Relaxed point defects in TiO2 (Pbcn)

Each is one defect in a periodic cell, named by the atoms that it adds and removes. Nearby atoms may have rearranged, and its site needn't be the most stable one. Unless it was free, the lattice is the bulk crystal's, which may come from another functional.

Na in place of one Ti atom (NaO64Ti31, charge -1), loosely relaxed in r2SCAN:
96
Lattice="9.0906 -5.5134 0 9.0906 5.5134 0 0 -5.5134 9.7876" pbc="T T T"
O 10.492 -3.251 0.282
O 5.749 -3.387 0.393
O 5.547 -0.645 0.398
O 10.133 -0.633 0.378
O 14.718 -0.635 0.39
O 10.335 2.049 0.42
O 5.78 2.099 0.376
O 9.673 4.57 0.759
Ti 15.862 -1.956 1.131
Ti 11.374 -1.84 1.142
Na 9.09 -4.396 1.221
Ti 4.508 0.9 1.226
Ti 9.091 0.885 1.222
Ti 13.675 0.899 1.215
Ti 2.321 -1.956 1.312
Ti 6.809 -1.841 1.304
O 17.602 -0.944 1.683
O 12.434 -3.387 2.049
O 12.636 -0.644 2.046
O 7.848 2.051 2.022
O 3.465 -0.635 2.052
O 8.05 -0.632 2.064
O 12.404 2.1 2.067
O 7.692 -3.25 2.161
O 5.605 -4.862 2.833
O 10.321 -2.117 2.822
O 14.958 -2.036 2.806
O 10.143 0.619 2.849
O 5.577 0.69 2.843
O 1.276 -2.186 2.934
O 5.688 -2.049 2.881
O 10.249 -4.934 3.033
Ti 9.241 -6.4 3.717
Ti 6.818 -3.686 3.669
Ti 11.352 -3.675 3.65
Ti 9.103 -0.984 3.675
Ti 4.504 -0.891 3.699
Ti 13.616 -0.95 3.657
Ti 6.856 1.822 3.662
Ti 11.336 1.767 3.715
O 8.063 -4.892 4.453
O 12.607 -4.822 4.521
O 3.32 -2.102 4.506
O 7.849 -2.097 4.522
O 12.42 -2.071 4.528
O 16.966 -2.08 4.453
O 12.616 0.637 4.492
O 8.061 0.659 4.497
O 10.142 -6.194 5.342
O 5.607 -6.132 5.279
O 1.246 -3.434 5.318
O 5.748 -3.372 5.318
O 10.314 -3.385 5.315
O 14.878 -3.361 5.263
O 5.582 -0.599 5.296
O 10.131 -0.645 5.285
Ti 6.839 -7.299 6.068
Ti 4.545 -4.581 6.116
Ti 9.1 -4.553 6.106
Ti 13.637 -4.488 6.115
Ti 6.741 -1.816 6.081
Ti 9.083 0.96 6.124
Ti 11.443 -7.329 6.15
Ti 11.344 -1.786 6.164
O 8.053 -6.158 6.945
O 12.601 -6.112 6.935
O 3.345 -3.371 6.911
O 7.846 -3.434 6.913
O 16.96 -3.384 6.915
O 8.042 -0.682 6.888
O 12.396 -3.362 6.966
O 12.576 -0.618 6.952
O 5.762 -7.585 7.702
O 10.333 -7.611 7.708
O 5.567 -4.877 7.738
O 10.124 -4.855 7.732
O 14.666 -4.823 7.707
O 5.772 -2.102 7.723
O 1.029 -4.892 7.778
O 10.306 -2.081 7.778
Ti 13.679 -6.406 8.532
Ti 6.847 -3.747 8.515
Ti 8.943 -0.887 8.512
Ti 4.566 -6.464 8.575
Ti 9.08 -6.498 8.555
Ti 2.274 -3.687 8.559
Ti 11.327 -3.69 8.566
Ti 15.921 -3.676 8.579
O 17.023 -4.936 9.196
O 7.816 -2.186 9.296
O 7.861 -7.631 9.407
O 12.493 -7.563 9.35
O 3.486 -4.863 9.397
O 8.04 -4.895 9.38
O 12.606 -4.825 9.386
O 12.314 -2.036 9.426

Na in place of one Ti atom (NaO64Ti31, charge +1), loosely relaxed in r2SCAN:
96
Lattice="9.0906 -5.5134 0 9.0906 5.5134 0 0 -5.5134 9.7876" pbc="T T T"
O 1.312 -0.562 0.217
O 1.991 0.669 0.264
O 5.786 -3.386 0.394
O 10.12 -0.683 0.405
O 5.528 -0.605 0.393
O 14.636 -0.647 0.402
O 5.749 2.12 0.409
O 10.314 2.161 0.403
Na 9.078 -4.398 1.21
Ti 15.931 -1.777 1.227
Ti 13.73 0.94 1.205
Ti 2.422 -1.982 1.328
Ti 6.819 -1.803 1.291
Ti 11.48 -1.669 1.315
Ti 4.638 0.957 1.327
Ti 9.083 0.978 1.253
O 12.352 -3.355 1.984
O 3.501 -0.618 2.048
O 7.85 2.124 2.04
O 17.107 -0.698 2.073
O 8.032 -0.575 2.052
O 12.616 -0.568 2.112
O 12.442 2.098 2.096
O 7.729 -3.185 2.177
O 5.593 -4.859 2.843
O 1.236 -2.135 2.829
O 10.284 -2.144 2.752
O 14.849 -2.104 2.839
O 10.153 0.628 2.829
O 5.689 -2.043 2.874
O 5.582 0.687 2.876
O 10.228 -4.938 3.005
Ti 9.123 -6.359 3.557
Ti 6.821 -3.666 3.654
Ti 11.343 -3.701 3.655
Ti 9.049 -1.003 3.651
Ti 13.674 -0.962 3.727
Ti 4.505 -0.908 3.708
Ti 11.335 1.766 3.726
Ti 6.858 1.889 3.703
O 8.031 -4.839 4.51
O 12.594 -4.835 4.524
O 3.273 -2.089 4.491
O 7.823 -2.08 4.549
O 12.406 -2.077 4.502
O 16.954 -2.102 4.497
O 8.041 0.645 4.45
O 12.6 0.649 4.528
O 10.122 -0.631 5.237
O 5.61 -6.134 5.316
O 10.07 -6.13 5.339
O 1.216 -3.371 5.287
O 5.737 -3.377 5.336
O 10.301 -3.363 5.284
O 14.867 -3.381 5.287
O 5.55 -0.622 5.32
Ti 11.326 -7.212 6.033
Ti 9.063 0.948 6.046
Ti 6.913 -7.332 6.113
Ti 4.605 -4.639 6.107
Ti 9.069 -4.518 6.103
Ti 13.636 -4.513 6.133
Ti 6.714 -1.831 6.121
Ti 11.337 -1.783 6.13
O 3.325 -3.37 6.876
O 16.951 -3.401 6.914
O 8.031 -0.66 6.864
O 8.02 -6.133 6.976
O 12.547 -6.138 6.962
O 7.815 -3.403 6.977
O 12.391 -3.375 6.953
O 12.592 -0.643 6.972
O 5.793 -7.639 7.715
O 10.278 -7.626 7.732
O 1.023 -4.86 7.652
O 10.11 -4.847 7.749
O 10.31 -2.102 7.723
O 5.497 -4.85 7.823
O 14.632 -4.874 7.753
O 5.734 -2.098 7.783
Ti 2.238 -3.57 8.257
Ti 8.967 -0.91 8.446
Ti 4.599 -6.57 8.547
Ti 9.038 -6.403 8.619
Ti 13.567 -6.434 8.566
Ti 6.795 -3.691 8.579
Ti 11.331 -3.69 8.552
Ti 15.94 -3.738 8.573
O 17.093 -4.938 9.201
O 12.263 -7.669 9.399
O 7.895 -7.649 9.42
O 8.036 -4.86 9.41
O 12.557 -4.881 9.425
O 3.366 -4.848 9.4
O 7.869 -2.106 9.391
O 12.446 -2.148 9.416

Na in place of one Ti atom (NaO64Ti31, atomic moments summing to 0.9 μB), loosely relaxed in r2SCAN:
96
Lattice="9.0906 -5.5134 0 9.0906 5.5134 0 0 -5.5134 9.7876" pbc="T T T"
O 1.197 -0.553 0.237
O 1.747 0.718 0.322
O 5.783 -3.382 0.4
O 10.126 -0.686 0.414
O 5.567 -0.623 0.404
O 14.636 -0.642 0.406
O 5.787 2.122 0.406
O 10.312 2.161 0.4
Na 8.965 -4.434 1.244
Ti 15.92 -1.787 1.227
Ti 4.578 0.971 1.229
Ti 9.081 0.976 1.248
Ti 13.719 0.954 1.205
Ti 2.399 -1.94 1.308
Ti 6.824 -1.793 1.304
Ti 11.474 -1.671 1.318
O 12.338 -3.36 1.976
O 3.483 -0.606 2.032
O 7.854 2.118 2.045
O 17.087 -0.723 2.105
O 8.038 -0.571 2.057
O 12.611 -0.562 2.102
O 12.432 2.124 2.075
O 7.717 -3.173 2.207
O 5.589 -4.849 2.841
O 1.233 -2.129 2.831
O 10.281 -2.141 2.764
O 14.839 -2.107 2.837
O 10.158 0.638 2.831
O 5.561 0.697 2.844
O 5.68 -2.034 2.877
O 10.2 -4.942 3.032
Ti 9.106 -6.39 3.59
Ti 6.813 -3.668 3.674
Ti 11.322 -3.71 3.651
Ti 9.055 -0.988 3.663
Ti 13.668 -0.959 3.722
Ti 4.495 -0.885 3.694
Ti 11.345 1.787 3.712
Ti 6.817 1.852 3.683
O 8.027 -4.845 4.53
O 12.589 -4.824 4.52
O 3.272 -2.076 4.502
O 7.824 -2.073 4.55
O 12.401 -2.073 4.496
O 16.945 -2.109 4.503
O 8.041 0.649 4.452
O 12.608 0.661 4.507
O 10.124 -0.635 5.238
O 5.611 -6.137 5.292
O 1.222 -3.382 5.284
O 5.738 -3.362 5.333
O 10.302 -3.372 5.293
O 14.859 -3.385 5.29
O 5.549 -0.614 5.31
O 10.083 -6.161 5.362
Ti 6.898 -7.325 6.118
Ti 11.322 -7.265 6.083
Ti 4.606 -4.627 6.101
Ti 9.08 -4.535 6.113
Ti 13.632 -4.519 6.133
Ti 6.715 -1.82 6.118
Ti 11.349 -1.781 6.132
Ti 9.065 0.956 6.055
O 8.025 -0.648 6.849
O 3.332 -3.408 6.887
O 16.951 -3.395 6.915
O 12.603 -0.641 6.947
O 8.049 -6.152 6.98
O 12.552 -6.153 6.966
O 7.848 -3.384 6.97
O 12.388 -3.376 6.951
O 1.034 -4.882 7.64
O 5.795 -7.616 7.717
O 5.627 -4.869 7.725
O 14.625 -4.866 7.75
O 10.309 -2.101 7.724
O 10.311 -7.682 7.788
O 10.128 -4.861 7.759
O 5.741 -2.092 7.782
Ti 2.322 -3.708 8.351
Ti 8.955 -0.911 8.44
Ti 4.599 -6.495 8.57
Ti 9.081 -6.462 8.607
Ti 13.572 -6.445 8.568
Ti 6.833 -3.707 8.574
Ti 11.329 -3.682 8.552
Ti 15.925 -3.716 8.567
O 17.06 -4.944 9.177
O 3.674 -4.78 9.259
O 7.906 -7.658 9.436
O 12.285 -7.659 9.416
O 8.057 -4.868 9.406
O 12.563 -4.859 9.42
O 7.878 -2.107 9.395
O 12.42 -2.09 9.404

Na in place of one Ti atom (NaO128Ti63, charge -3), relaxed in r2SCAN:
192
Lattice="-9.0906 0 -9.7876 -9.0906 0 9.7876 -9.0906 11.0269 0" pbc="T T T"
Na -9.084 0.949 -8.566
Ti -13.634 6.445 -8.586
Ti -15.913 9.21 -8.571
Ti -11.34 3.658 -8.502
O -14.703 4.87 -7.737
O -14.863 7.597 -7.736
O -19.289 10.263 -7.652
O -10.45 2.252 -7.632
O -12.475 3.434 -6.915
O -12.602 6.168 -6.945
O -16.949 8.884 -6.947
O -7.95 0.543 -6.739
Ti -18.168 10.112 -6.165
Ti -11.356 1.813 -6.134
Ti -13.661 4.584 -6.107
Ti -15.917 7.323 -6.132
O -10.141 0.645 -5.27
O -5.56 0.644 -5.283
O -14.884 3.409 -5.304
O -10.323 3.422 -5.262
O -14.684 6.177 -5.282
O -10.134 6.159 -5.295
O -19.416 8.899 -5.268
O -14.875 8.921 -5.291
O -12.421 2.134 -4.467
O -7.857 2.112 -4.476
O -17.14 4.862 -4.498
O -12.601 4.878 -4.488
O -16.947 7.609 -4.491
O -12.405 7.623 -4.505
O -21.685 10.378 -4.498
O -17.172 10.343 -4.424
Ti -9.09 0.948 -3.68
Ti -13.636 0.971 -3.671
Ti -4.545 0.951 -3.67
Ti -15.896 3.709 -3.668
Ti -11.375 3.709 -3.674
Ti -6.809 3.711 -3.676
Ti -18.176 6.459 -3.665
Ti -13.635 6.482 -3.67
Ti -9.096 6.459 -3.676
Ti -20.44 9.226 -3.687
Ti -15.923 9.225 -3.667
Ti -11.348 9.225 -3.672
O -14.851 2.134 -2.875
O -14.67 4.878 -2.852
O -10.319 2.105 -2.838
O -5.78 2.109 -2.841
O -19.22 4.863 -2.835
O -10.131 4.862 -2.842
O -19.407 7.616 -2.837
O -14.867 7.622 -2.835
O -10.324 7.609 -2.849
O -23.767 10.378 -2.842
O -19.238 10.378 -2.82
O -14.683 10.375 -2.843
O -12.591 0.649 -2.05
O -3.531 0.644 -2.058
O -16.948 3.423 -2.079
O -8.05 6.149 -2.057
O -12.587 6.178 -2.058
O -8.055 0.646 -2.035
O -12.387 3.409 -2.037
O -7.857 3.402 -2.046
O -17.138 6.16 -2.046
O -21.49 8.913 -2.047
O -16.953 8.909 -2.033
O -12.396 8.921 -2.048
Ti -15.914 1.814 -1.208
Ti -11.362 1.796 -1.227
Ti -6.816 1.796 -1.226
Ti -18.186 4.54 -1.209
Ti -9.089 4.549 -1.229
Ti -13.609 4.584 -1.234
Ti -20.456 7.32 -1.226
Ti -15.905 7.311 -1.217
Ti -11.354 7.324 -1.208
Ti -22.731 10.063 -1.227
Ti -18.184 10.069 -1.222
Ti -13.623 10.081 -1.23
O -1.139 0.543 -0.6
O -14.659 0.638 -0.398
O -10.134 0.642 -0.391
O -5.595 0.642 -0.396
O -19.411 3.39 -0.385
O -14.795 3.434 -0.426
O -10.315 3.394 -0.396
O -5.783 3.396 -0.394
O -10.128 6.147 -0.401
O -19.224 6.159 -0.399
O -14.67 6.168 -0.395
O -5.59 6.157 -0.411
O -23.93 8.886 -0.408
O -19.41 8.914 -0.391
O -14.868 8.92 -0.399
O -10.321 8.883 -0.393
O -16.821 2.255 0.289
O -26.161 10.262 0.311
O -12.394 2.1 0.4
O -7.863 2.101 0.397
O -3.327 2.099 0.401
O -8.054 4.848 0.398
O -21.712 4.86 0.405
O -17.137 4.901 0.393
O -12.569 4.87 0.397
O -21.49 7.618 0.4
O -16.948 7.627 0.399
O -12.408 7.597 0.396
O -7.849 7.581 0.395
O -21.677 10.371 0.393
O -17.142 10.376 0.401
O -12.609 10.369 0.403
Ti -13.644 0.944 1.22
Ti -9.09 0.95 1.224
Ti -4.536 0.944 1.227
Ti -15.93 3.66 1.161
Ti -11.364 3.699 1.222
Ti -6.817 3.699 1.225
Ti -13.637 6.446 1.245
Ti -18.181 6.466 1.223
Ti -9.09 6.451 1.224
Ti -20.46 9.222 1.23
Ti -15.902 9.222 1.217
Ti -11.356 9.212 1.23
O -14.855 2.098 2.045
O -5.787 2.1 2.047
O -10.127 4.848 2.05
O -14.65 4.86 2.042
O -19.414 7.627 2.048
O -14.872 7.618 2.047
O -23.753 10.368 2.044
O -19.221 10.376 2.046
O -10.318 2.101 2.05
O -19.225 4.9 2.053
O -10.331 7.582 2.052
O -14.685 10.37 2.054
O -12.586 0.642 2.843
O -8.048 0.643 2.838
O -3.522 0.638 2.845
O -16.951 3.39 2.831
O -12.398 3.395 2.841
O -7.866 3.394 2.843
O -8.053 6.147 2.848
O -17.138 6.159 2.846
O -21.494 8.92 2.846
O -16.952 8.913 2.839
O -12.591 6.158 2.858
O -12.43 8.887 2.855
Ti -13.651 4.552 3.648
Ti -15.93 1.782 3.655
Ti -11.366 1.796 3.674
Ti -6.818 1.795 3.674
Ti -18.175 4.54 3.656
Ti -9.092 4.549 3.677
Ti -20.457 7.312 3.665
Ti -15.906 7.32 3.674
Ti -11.355 7.326 3.687
Ti -22.739 10.081 3.678
Ti -18.178 10.069 3.669
Ti -13.631 10.063 3.674
O -10.126 0.645 4.482
O -5.59 0.649 4.497
O -14.855 3.422 4.516
O -10.324 3.402 4.493
O -10.13 6.149 4.504
O -14.679 6.161 4.493
O -19.409 8.909 4.48
O -14.872 8.913 4.494
O -12.402 2.108 5.288
O -7.862 2.105 5.284
O -17.142 4.863 5.283
O -12.591 4.866 5.288
O -16.956 7.616 5.284
O -12.406 7.614 5.305
O -21.679 10.375 5.291
O -17.124 10.379 5.267
Ti -9.09 0.948 6.127
Ti -11.372 3.711 6.123
Ti -13.635 6.447 6.117
Ti -15.922 9.226 6.134
O -10.324 2.111 6.923
O -14.68 4.866 6.946
O -14.865 7.614 6.929
O -19.19 10.343 6.871
O -8.04 0.646 7.717
O -12.416 3.421 7.718
O -12.592 6.161 7.741
O -16.945 8.899 7.715
Ti -15.916 7.325 8.547
Ti -11.341 1.781 8.58
Ti -13.62 4.552 8.587
Ti -18.192 10.113 8.612

Na in place of one Ti atom (NaO64Ti31, charge +1), loosely relaxed in HSE06:
96
Lattice="9.0906 -5.5134 0 9.0906 5.5134 0 0 -5.5134 9.7876" pbc="T T T"
O 1.328 -0.556 0.21
O 1.98 0.661 0.247
O 5.793 -3.398 0.397
O 10.116 -0.694 0.407
O 14.634 -0.652 0.402
O 5.513 -0.609 0.387
O 5.751 2.107 0.406
O 10.318 2.144 0.401
Na 9.089 -4.363 1.201
Ti 15.931 -1.772 1.232
Ti 13.739 0.943 1.197
Ti 2.437 -1.982 1.328
Ti 6.815 -1.787 1.298
Ti 11.488 -1.666 1.317
Ti 4.64 0.964 1.331
Ti 9.087 0.987 1.254
O 12.343 -3.361 1.989
O 7.846 2.114 2.04
O 17.111 -0.717 2.078
O 3.501 -0.626 2.053
O 8.036 -0.586 2.057
O 12.616 -0.578 2.109
O 12.438 2.095 2.09
O 7.701 -3.189 2.175
O 5.588 -4.85 2.838
O 1.241 -2.119 2.824
O 10.286 -2.137 2.757
O 14.854 -2.095 2.842
O 10.146 0.644 2.833
O 5.689 -2.026 2.878
O 5.571 0.702 2.869
O 10.226 -4.93 3.026
Ti 9.129 -6.363 3.553
Ti 6.818 -3.673 3.653
Ti 11.344 -3.705 3.659
Ti 9.055 -1.008 3.657
Ti 13.674 -0.97 3.73
Ti 4.5 -0.914 3.711
Ti 11.338 1.762 3.723
Ti 6.86 1.885 3.713
O 8.039 -4.831 4.506
O 12.598 -4.828 4.527
O 3.267 -2.079 4.495
O 7.821 -2.072 4.545
O 12.41 -2.062 4.506
O 16.947 -2.097 4.499
O 8.045 0.655 4.456
O 12.603 0.661 4.525
O 10.116 -0.637 5.239
O 5.607 -6.136 5.313
O 10.072 -6.138 5.344
O 1.219 -3.376 5.278
O 5.741 -3.381 5.343
O 10.305 -3.371 5.291
O 14.87 -3.389 5.288
O 5.549 -0.63 5.319
Ti 11.328 -7.2 6.035
Ti 6.924 -7.325 6.11
Ti 4.618 -4.64 6.095
Ti 9.069 -4.508 6.1
Ti 13.634 -4.503 6.136
Ti 6.713 -1.822 6.117
Ti 11.339 -1.772 6.135
Ti 9.07 0.962 6.05
O 3.323 -3.384 6.874
O 16.945 -3.406 6.911
O 8.04 -0.676 6.87
O 8.026 -6.146 6.976
O 12.553 -6.145 6.963
O 7.81 -3.415 6.976
O 12.387 -3.384 6.953
O 12.596 -0.654 6.972
O 1.015 -4.849 7.647
O 5.793 -7.632 7.716
O 10.281 -7.618 7.735
O 14.629 -4.874 7.749
O 10.106 -4.838 7.747
O 10.318 -2.097 7.72
O 5.496 -4.846 7.817
O 5.739 -2.091 7.781
Ti 2.24 -3.559 8.239
Ti 8.967 -0.924 8.44
Ti 4.601 -6.585 8.54
Ti 9.035 -6.407 8.634
Ti 13.57 -6.442 8.562
Ti 15.942 -3.751 8.568
Ti 6.791 -3.703 8.574
Ti 11.334 -3.709 8.553
O 17.087 -4.934 9.186
O 12.268 -7.665 9.406
O 7.896 -7.642 9.426
O 3.296 -4.857 9.433
O 8.038 -4.854 9.41
O 12.568 -4.879 9.419
O 12.449 -2.159 9.412
O 7.863 -2.096 9.391

Na in place of one Ti atom (NaO64Ti31, atomic moments summing to 0.9 μB), loosely relaxed in HSE06:
96
Lattice="9.0906 -5.5134 0 9.0906 5.5134 0 0 -5.5134 9.7876" pbc="T T T"
O 1.191 -0.559 0.237
O 1.708 0.669 0.326
O 5.794 -3.393 0.406
O 10.124 -0.696 0.415
O 5.56 -0.624 0.4
O 14.64 -0.646 0.405
O 5.79 2.114 0.399
O 10.32 2.142 0.398
Na 8.944 -4.406 1.246
Ti 15.921 -1.787 1.231
Ti 4.57 0.984 1.212
Ti 9.084 0.985 1.247
Ti 13.736 0.952 1.196
Ti 2.422 -1.956 1.319
Ti 6.822 -1.771 1.31
Ti 11.483 -1.671 1.315
O 12.322 -3.368 1.971
O 3.481 -0.616 2.034
O 7.848 2.106 2.044
O 17.093 -0.743 2.107
O 8.044 -0.578 2.062
O 12.612 -0.574 2.098
O 12.432 2.115 2.076
O 7.69 -3.164 2.214
O 5.589 -4.841 2.836
O 1.236 -2.118 2.829
O 10.285 -2.131 2.772
O 14.842 -2.101 2.838
O 5.548 0.712 2.835
O 10.153 0.653 2.836
O 5.674 -2.013 2.881
O 10.197 -4.936 3.053
Ti 9.107 -6.405 3.59
Ti 6.811 -3.671 3.674
Ti 11.316 -3.717 3.651
Ti 9.06 -0.993 3.67
Ti 13.668 -0.968 3.725
Ti 4.486 -0.887 3.694
Ti 6.808 1.839 3.687
Ti 11.347 1.779 3.717
O 8.035 -4.836 4.526
O 12.59 -4.814 4.523
O 3.265 -2.067 4.507
O 7.82 -2.062 4.548
O 12.406 -2.058 4.502
O 16.936 -2.103 4.506
O 8.045 0.661 4.458
O 12.612 0.67 4.503
O 10.12 -0.638 5.24
O 5.608 -6.137 5.288
O 1.226 -3.385 5.282
O 5.742 -3.362 5.336
O 10.306 -3.378 5.298
O 14.86 -3.391 5.291
O 5.544 -0.619 5.309
O 10.084 -6.17 5.367
Ti 6.907 -7.316 6.122
Ti 11.323 -7.248 6.086
Ti 4.624 -4.627 6.092
Ti 9.081 -4.522 6.109
Ti 13.627 -4.503 6.134
Ti 6.707 -1.807 6.111
Ti 11.351 -1.769 6.137
Ti 9.071 0.973 6.06
O 8.029 -0.659 6.848
O 3.335 -3.42 6.886
O 16.943 -3.397 6.911
O 12.604 -0.643 6.946
O 8.058 -6.164 6.981
O 12.557 -6.158 6.969
O 7.847 -3.393 6.968
O 12.385 -3.379 6.952
O 1.03 -4.874 7.635
O 5.794 -7.595 7.721
O 5.631 -4.857 7.715
O 14.622 -4.86 7.744
O 10.318 -2.094 7.721
O 10.323 -7.682 7.795
O 10.127 -4.853 7.756
O 5.747 -2.083 7.776
Ti 2.345 -3.722 8.34
Ti 8.945 -0.929 8.421
Ti 4.59 -6.493 8.576
Ti 9.091 -6.478 8.616
Ti 13.576 -6.452 8.563
Ti 6.836 -3.72 8.568
Ti 11.331 -3.7 8.553
Ti 15.925 -3.724 8.561
O 17.057 -4.934 9.153
O 3.647 -4.792 9.275
O 12.299 -7.655 9.418
O 7.908 -7.649 9.443
O 8.061 -4.862 9.405
O 12.576 -4.857 9.415
O 7.873 -2.095 9.392
O 12.419 -2.094 9.406

Na in place of one Ti atom (NaO64Ti31, charge -1), loosely relaxed in HSE06:
96
Lattice="9.0906 -5.5134 0 9.0906 5.5134 0 0 -5.5134 9.7876" pbc="T T T"
O 10.519 -3.241 0.274
O 5.756 -3.402 0.396
O 5.54 -0.651 0.395
O 10.124 -0.642 0.38
O 14.716 -0.645 0.391
O 10.338 2.04 0.419
O 5.787 2.098 0.378
O 9.658 4.559 0.766
Ti 15.853 -1.954 1.129
Ti 11.375 -1.827 1.139
Na 9.091 -4.379 1.221
Ti 4.508 0.911 1.227
Ti 9.091 0.898 1.222
Ti 13.675 0.91 1.213
Ti 2.33 -1.954 1.315
Ti 6.808 -1.829 1.306
O 17.615 -0.954 1.677
O 12.427 -3.402 2.045
O 12.643 -0.65 2.048
O 7.845 2.041 2.022
O 3.466 -0.645 2.051
O 8.058 -0.642 2.063
O 12.397 2.099 2.065
O 7.666 -3.24 2.169
O 5.598 -4.855 2.827
O 10.32 -2.115 2.823
O 14.957 -2.037 2.798
O 10.14 0.625 2.85
O 5.577 0.695 2.841
O 1.286 -2.179 2.936
O 5.687 -2.034 2.881
O 10.255 -4.939 3.059
Ti 9.246 -6.417 3.73
Ti 6.818 -3.697 3.668
Ti 11.353 -3.691 3.656
Ti 9.106 -0.994 3.675
Ti 13.614 -0.958 3.655
Ti 4.501 -0.9 3.702
Ti 6.854 1.813 3.661
Ti 11.333 1.755 3.715
O 8.073 -4.884 4.454
O 12.617 -4.817 4.526
O 3.318 -2.094 4.511
O 7.846 -2.087 4.522
O 12.42 -2.057 4.526
O 16.961 -2.071 4.455
O 12.619 0.646 4.491
O 8.061 0.668 4.497
O 10.139 -6.203 5.341
O 5.602 -6.137 5.278
O 1.248 -3.442 5.316
O 5.751 -3.377 5.323
O 10.317 -3.39 5.32
O 14.882 -3.367 5.264
O 10.127 -0.655 5.286
O 5.579 -0.608 5.297
Ti 6.837 -7.285 6.063
Ti 4.545 -4.564 6.116
Ti 9.101 -4.541 6.108
Ti 13.637 -4.474 6.115
Ti 6.737 -1.808 6.078
Ti 9.083 0.972 6.122
Ti 11.445 -7.322 6.154
Ti 11.346 -1.772 6.168
O 8.056 -6.167 6.946
O 12.603 -6.122 6.933
O 3.343 -3.376 6.907
O 7.845 -3.441 6.916
O 16.957 -3.389 6.909
O 8.044 -0.69 6.89
O 12.393 -3.366 6.966
O 12.58 -0.624 6.953
O 5.763 -7.571 7.704
O 10.335 -7.601 7.708
O 5.565 -4.867 7.738
O 10.123 -4.845 7.732
O 14.657 -4.818 7.702
O 5.773 -2.095 7.718
O 1.018 -4.884 7.777
O 10.312 -2.072 7.775
Ti 13.68 -6.415 8.53
Ti 6.849 -3.759 8.515
Ti 8.937 -0.904 8.501
Ti 4.568 -6.472 8.576
Ti 9.076 -6.508 8.555
Ti 2.275 -3.697 8.56
Ti 11.329 -3.7 8.567
Ti 15.92 -3.692 8.573
O 17.017 -4.94 9.171
O 7.806 -2.179 9.294
O 7.862 -7.629 9.406
O 12.494 -7.549 9.351
O 3.495 -4.855 9.401
O 8.043 -4.889 9.38
O 12.606 -4.819 9.388
O 12.316 -2.037 9.433

Na in place of one Ti atom (NaO64Ti31, charge -3), loosely relaxed in HSE06:
96
Lattice="9.0906 -5.5134 0 9.0906 5.5134 0 0 -5.5134 9.7876" pbc="T T T"
O 10.483 -3.259 0.276
O 1.102 -0.775 0.306
O 5.776 -3.426 0.405
O 5.56 -0.661 0.401
O 10.124 -0.637 0.393
O 14.689 -0.647 0.397
O 5.784 2.082 0.393
O 10.332 2.072 0.394
Na 9.091 -4.544 1.223
Ti 2.272 -1.806 1.209
Ti 11.352 -1.848 1.151
Ti 15.915 -1.805 1.234
Ti 4.552 0.94 1.212
Ti 13.631 0.939 1.229
Ti 9.091 0.952 1.221
Ti 6.833 -1.849 1.293
O 12.406 -3.427 2.037
O 12.62 -0.662 2.042
O 3.492 -0.648 2.047
O 7.85 2.073 2.049
O 12.399 2.083 2.049
O 17.079 -0.774 2.138
O 8.057 -0.636 2.051
O 7.699 -3.257 2.168
O 5.568 -4.859 2.844
O 1.229 -2.128 2.831
O 10.316 -2.119 2.823
O 14.848 -2.127 2.849
O 10.132 0.645 2.839
O 5.582 0.664 2.849
O 5.703 -2.06 2.878
O 10.229 -4.956 3.069
Ti 9.109 -6.439 3.626
Ti 13.613 -0.968 3.648
Ti 6.812 -3.704 3.662
Ti 11.34 -3.723 3.651
Ti 9.099 -0.977 3.663
Ti 4.51 -0.922 3.685
Ti 6.822 1.809 3.678
Ti 11.358 1.795 3.667
O 8.046 -4.854 4.519
O 12.614 -4.839 4.516
O 3.285 -2.086 4.479
O 7.856 -2.084 4.512
O 12.409 -2.072 4.514
O 16.939 -2.11 4.513
O 8.056 0.657 4.48
O 12.592 0.67 4.492
O 5.587 -6.154 5.282
O 1.233 -3.421 5.282
O 5.757 -3.385 5.324
O 10.318 -3.403 5.311
O 14.872 -3.402 5.293
O 10.14 -0.655 5.261
O 5.582 -0.641 5.298
O 10.101 -6.195 5.361
Ti 6.822 -7.288 6.092
Ti 11.364 -7.299 6.117
Ti 9.099 -4.552 6.109
Ti 4.545 -4.536 6.117
Ti 13.636 -4.536 6.114
Ti 6.82 -1.785 6.115
Ti 11.36 -1.775 6.14
Ti 9.082 0.961 6.12
O 12.599 -6.154 6.934
O 3.334 -3.383 6.907
O 7.859 -3.42 6.948
O 12.401 -3.401 6.938
O 16.954 -3.403 6.92
O 8.079 -0.682 6.869
O 12.594 -0.64 6.949
O 8.041 -6.167 6.971
O 5.772 -7.586 7.716
O 10.325 -7.599 7.718
O 1.044 -4.856 7.712
O 10.127 -4.857 7.75
O 5.59 -4.843 7.738
O 14.658 -4.84 7.714
O 10.332 -2.111 7.718
O 5.804 -2.087 7.75
Ti 13.673 -6.436 8.547
Ti 4.57 -6.48 8.584
Ti 9.083 -6.491 8.568
Ti 2.277 -3.704 8.571
Ti 6.826 -3.717 8.564
Ti 11.359 -3.706 8.55
Ti 15.933 -3.724 8.578
Ti 9.077 -0.921 8.607
O 17.044 -4.956 9.163
O 7.865 -7.632 9.408
O 12.478 -7.574 9.353
O 3.524 -4.86 9.384
O 8.05 -4.869 9.39
O 12.6 -4.849 9.38
O 7.861 -2.128 9.398
O 12.424 -2.127 9.381
